Relaxed surfaces of KNdP4O12 (P21)

Miller indices refer to the conventional cell with roughly a = 7.3 Å, b = 8.4 Å, c = 8.0 Å, beta = 92.2°. A slab's termination, or an adsorbate's site, needn't be the most stable one. Unless it was free, the lattice is the bulk crystal's, which may come from another functional.

A (010) slab (4 K, 4 Nd, 48 O and 16 P atoms), relaxed in r2SCAN with the first 39 atoms held:
72
Lattice="7.3023 0 0 -0.2716 8.0175 0 0 0 33.744" pbc="T T F"
O 2.816 6.6 12.017
O 5.938 0.595 12.05
O 0.171 2.807 13.254
P 2.663 7.186 13.373
O 3.356 0.575 13.627
O 1.129 7.007 13.775
Nd 5.302 1.946 14.041
O 3.744 3.779 14.439
O 3.501 6.297 14.419
O 6.818 0.285 14.825
O 6.798 5.808 15.035
P 0.237 7.223 15.087
P 3.476 4.968 15.297
K 1.609 2.242 15.606
O 6.384 3.433 15.7
O 2.252 4.913 16.143
P 6.256 4.831 16.187
O 4.215 1.418 16.253
O 4.717 5.253 16.256
O 1.093 7.423 16.287
O 6.86 5.21 17.491
P 4.368 0.832 17.61
O 3.675 7.443 17.864
O 5.901 1.011 18.012
Nd 1.728 6.072 18.277
O 3.53 1.721 18.655
O 3.286 4.239 18.676
O 0.212 7.732 19.062
P 6.794 0.795 19.324
O 0.233 2.21 19.272
P 3.554 3.05 19.534
K 5.421 5.775 19.843
O 0.647 4.584 19.937
O 4.779 3.105 20.38
P 0.775 3.186 20.423
O 5.938 0.595 20.523
O 2.313 2.764 20.493
O 2.816 6.6 20.49
O 0.171 2.807 21.727
O 4.135 1.649 7.809
P 4.259 0.918 9.057
O 3.473 7.515 9.195
O 5.818 0.926 9.525
Nd 1.875 6.091 10.035
O 3.212 4.183 10.085
O 3.52 1.658 10.3
O 0.071 7.557 10.481
P 6.725 0.697 10.794
O 0.301 2.037 10.794
P 3.541 3.058 11.028
O 0.536 4.467 11.299
P 0.745 3.105 11.91
O 4.768 3.209 11.858
O 2.308 2.841 12.024
K 5.691 5.76 12.396
P 2.715 6.948 21.963
O 3.601 0.234 22.362
O 1.184 6.866 22.365
Nd 5.413 1.832 22.57
O 3.475 5.762 22.691
O 3.763 3.345 23.173
O 6.747 0.064 23.273
P 0.277 7.151 23.714
O 6.917 5.698 23.794
P 3.443 4.643 23.869
O 6.351 3.29 24.187
O 2.211 4.688 24.661
O 4.698 5.113 24.736
P 6.247 4.658 24.831
O 1.11 7.605 24.835
K 1.234 2.348 25.518
O 6.747 4.788 26.199

A (100) slab (4 K, 4 Nd, 48 O and 16 P atoms), relaxed in r2SCAN with the first 44 atoms held:
72
Lattice="8.0221 0 0 0 8.4731 0 0 0 31.9207" pbc="T T F"
O 0.461 2.167 12.036
O 4.125 7.215 12.09
O 1.6 7.195 12.248
P 4.847 3.837 12.305
P 2.928 8.073 12.318
O 6.175 2.958 12.374
O 3.65 2.979 12.532
O 7.314 6.403 12.587
O 1.274 4.792 12.922
P 0.684 6.149 13.056
O 2.941 0.446 13.544
O 5.09 4.795 13.555
Nd 1.765 2.58 14.027
K 5.589 8.382 14.276
O 0.394 0.59 14.617
O 0.81 6.551 14.594
P 4.617 4.726 15.078
O 3.215 4.24 15.158
O 0.054 3.365 15.486
P 0.564 7.863 15.479
O 5.574 3.574 15.653
O 4.975 6.03 15.695
O 2.553 1.794 16.226
O 1.953 7.811 16.268
P 6.964 3.626 16.441
O 7.473 7.601 16.434
O 4.313 0.003 16.762
P 2.911 0.49 16.843
O 6.717 2.315 17.326
O 7.134 4.826 17.304
K 1.939 4.146 17.645
Nd 5.762 6.817 17.893
O 2.437 0.559 18.366
O 4.586 4.683 18.377
P 6.844 1.913 18.865
O 6.254 0.556 18.998
O 0.214 2.167 19.334
O 3.878 7.215 19.388
O 1.353 7.195 19.546
P 4.6 3.837 19.603
P 2.681 8.073 19.616
O 5.927 2.958 19.672
O 3.402 2.979 19.83
O 7.067 6.403 19.885
O 7.907 3.812 7.811
O 5.525 4.035 8.696
P 7.119 4.306 8.931
O 4.476 6.279 9.218
K 1.831 1.876 9.279
O 3.093 4.069 9.33
P 4.34 4.809 9.424
O 7.247 5.691 9.502
O 7.364 3.293 10.178
O 6.563 1.001 10.833
Nd 5.981 7.205 10.779
O 2.785 0.436 11.067
O 4.956 4.722 11.051
P 7.196 2.273 11.335
P 0.332 6.51 20.586
O 2.572 0.486 20.87
O 4.742 4.672 20.854
Nd 1.547 2.969 21.142
O 0.965 5.238 21.088
O 0.164 7.529 21.743
O 0.28 1.454 22.418
P 3.188 0.572 22.497
K 5.696 6.113 22.642
O 4.434 8.306 22.591
O 3.051 2.043 22.703
P 0.409 0.069 22.99
O 2.003 8.271 23.225
O 7.643 8.049 24.11

A (011) slab (4 K, 4 Nd, 48 O and 16 P atoms), relaxed in r2SCAN with the first 24 atoms held:
72
Lattice="7.3023 0 0 -0.2716 11.6651 0 0 0 26.5557" pbc="T T F"
P 0.237 8.485 11.535
O 3.084 10.486 11.527
P 3.554 2.387 11.561
O 6.86 5.355 11.725
O 3.286 3.827 11.834
O 2.313 1.494 12.012
O 6.547 9.417 12.14
O 4.779 1.81 12.182
P 0.775 1.834 12.271
O 1.093 7.751 12.505
Nd 5.031 11.128 12.807
O 0.171 0.627 12.892
Nd 1.728 5.376 12.892
O 0.647 3.149 12.952
O 3.675 6.619 13.604
K 5.421 4.036 13.753
O 3.943 9.158 13.944
K 1.338 10.195 14.098
O 3.744 0.434 14.412
P 4.097 7.77 14.451
O 0.212 5.948 14.637
O 2.816 4.132 14.796
O 5.63 7.601 14.857
O 6.112 10.945 15.028
O 4.204 1.042 7.845
K 5.234 10.465 7.806
K 1.673 4.855 8.049
O 3.945 3.579 8.095
O 0.18 0.629 8.618
O 3.488 6.823 8.601
P 4.317 2.267 8.665
O 3.022 9.956 8.993
O 6.679 5.477 9.148
O 5.771 2.348 9.341
P 6.697 1.102 9.765
O 3.439 2.071 10.032
P 3.447 6.748 10.064
P 2.749 9.575 10.375
P 6.331 6.001 10.467
O 6.756 7.567 10.53
O 1.158 9.274 10.52
O 5.942 0.061 10.553
O 2.293 6.015 10.707
O 4.761 6.119 10.743
O 0.278 2.002 10.795
O 3.481 8.199 10.781
P 6.539 6.541 15.548
P 3.473 0.62 15.835
O 3.327 7.612 15.914
P 2.664 3.544 16.14
O 5.677 5.509 16.244
O 6.827 1.38 16.348
O 3.433 2.146 16.269
O 1.986 11.594 16.392
P 5.954 11.55 16.358
O 1.13 3.18 16.462
O -0.087 7.51 16.657
O 4.698 0.153 16.764
P 0.26 2.278 17.439
O 3.184 4.285 17.351
P 3.268 7.836 17.457
O 6.522 10.834 17.55
O 2.989 9.267 17.799
O 1.997 6.935 17.874
O 6.523 3.146 18.091
P 0.475 7.319 18.134
O 4.413 7.203 18.185
Nd 5.147 4.984 18.307
O 1.086 1.465 18.387
Nd 1.306 10.757 18.394
O 7.132 6.146 18.798
O 0.417 8.63 18.846

A (110) slab (4 K, 4 Nd, 48 O and 16 P atoms), relaxed in r2SCAN with the first 31 atoms held:
72
Lattice="8.0221 0 0 0.2472 11.1828 0 0 0 28.2414" pbc="T T F"
O 3.047 5.949 12.136
O 5.585 9.966 12.071
O 7.561 0.633 12.387
O 4.372 1.572 12.54
P 0.931 0.135 12.577
O 1.847 1.454 12.647
O 0.549 7.622 12.601
O 6.069 7.672 12.864
O 3.71 8.499 12.923
O 2.932 3.616 12.951
P 5.111 8.92 13.18
P 3.175 2.074 13.273
O 7.212 5.625 13.31
O 6.748 3.202 13.429
P 7.458 7.197 13.495
O 1.305 10.618 14.004
P 7.338 4.317 14.213
O 5.469 9.505 14.498
O 0.708 4.203 14.734
K 2.434 6.805 14.746
O 3.189 1.915 14.754
O 7.629 7.543 14.932
K 5.836 1.03 14.958
O 6.422 4.582 15.507
P 1.059 11.034 15.531
O 3.897 4.494 15.64
O 0.641 1.324 15.66
O 5.081 6.734 15.651
P 5.094 5.293 16.028
O 7.968 10.213 16.084
O 2.448 10.48 16.094
K 4.751 10.427 7.518
O 7.284 10.386 7.616
P 7.839 10.386 9.009
O 1.028 9.481 9.235
O 7.614 0.586 9.661
O 6.68 9.501 9.907
O 0.908 6.213 9.951
O 4.878 0.286 10.124
O 4.226 9.091 10.077
O 7.594 3.974 10.231
P 0.771 4.806 10.326
P 5.338 10.024 10.5
O 2.038 4.056 10.716
O 4.551 4.066 11.041
Nd 2.163 8.276 11.011
Nd 6.228 2.018 11.185
O 1.802 10.404 11.604
P 3.346 4.545 11.757
Nd 2.219 3.128 16.741
Nd 6.178 8.601 16.71
O 4.72 10.544 17.117
O 1.663 5.652 17.159
P 3.276 10.807 17.449
O 5.375 5.311 17.576
O 7.982 7.523 17.681
O 2.621 0.999 17.841
O 4.335 3.099 18.013
O 4.335 7.919 18.024
P 0.987 6.541 18.164
O 2.677 9.74 18.446
O 1.075 3.337 18.713
P 5.151 4.158 18.702
O 6.672 3.653 18.815
O 2.055 7.342 19.012
P 3.335 8.35 19.068
O 0.222 5.647 19.249
P 8.054 4.065 19.529
O 4.655 4.734 19.957
O 3.702 8.562 20.457
O 8.078 3.834 20.976
K 2.741 3.351 21.097
